Relaxed structures from a DFT study of gaseous GaCl2(NMe2); name: dichloro(dimethylamido)gallium

They can include metastable forms and fragments. An ion may have rearranged or come apart. Learned potentials proposed many of the starting structures.

The neutral form of GaCl2(NMe2) (2 C, 2 Cl, 1 Ga, 6 H and 1 N atoms, singlet), relaxed in ωB97X-D3(BJ):
12
pbc="F F F"
Ga -1.273 0.175 1.254
Cl -0.754 0.456 3.295
Cl -3.33 0.106 0.728
C -0.303 -0.196 -1.403
N -0.002 0.001 0.002
C 1.415 0.043 0.307
H -1.381 -0.219 -1.567
H 0.118 -1.143 -1.766
H 0.118 0.614 -2.013
H 1.909 -0.893 0.016
H 1.575 0.193 1.376
H 1.909 0.863 -0.23

The cation of GaCl2(NMe2) (2 C, 2 Cl, 1 Ga, 6 H and 1 N atoms, charge +1, doublet), relaxed in ωB97X-D3(BJ):
12
pbc="F F F"
Ga -1.376 0.23 1.359
Cl -0.568 0.47 3.253
Cl -3.286 0.172 0.557
C -0.323 -0.131 -1.406
N 0.012 -0.003 -0.012
C 1.409 -0.05 0.332
H -1.375 -0.378 -1.535
H 0.327 -0.869 -1.885
H -0.126 0.839 -1.889
H 1.723 -1.106 0.315
H 1.58 0.348 1.33
H 2.002 0.478 -0.42

The anion of GaCl2(NMe2) (2 C, 2 Cl, 1 Ga, 6 H and 1 N atoms, charge -1, doublet), relaxed in ωB97X-D3(BJ):
12
pbc="F F F"
Ga -0.88 -0.434 1.619
Cl 0.22 0.632 3.303
Cl -3 0.384 1.481
C -0.663 -0.127 -1.244
N -0.017 0.127 0.017
C 1.416 0.013 -0.073
H -1.747 -0.043 -1.136
H -0.438 -1.13 -1.659
H -0.343 0.606 -2.004
H 1.756 -0.982 -0.424
H 1.871 0.201 0.902
H 1.825 0.753 -0.783
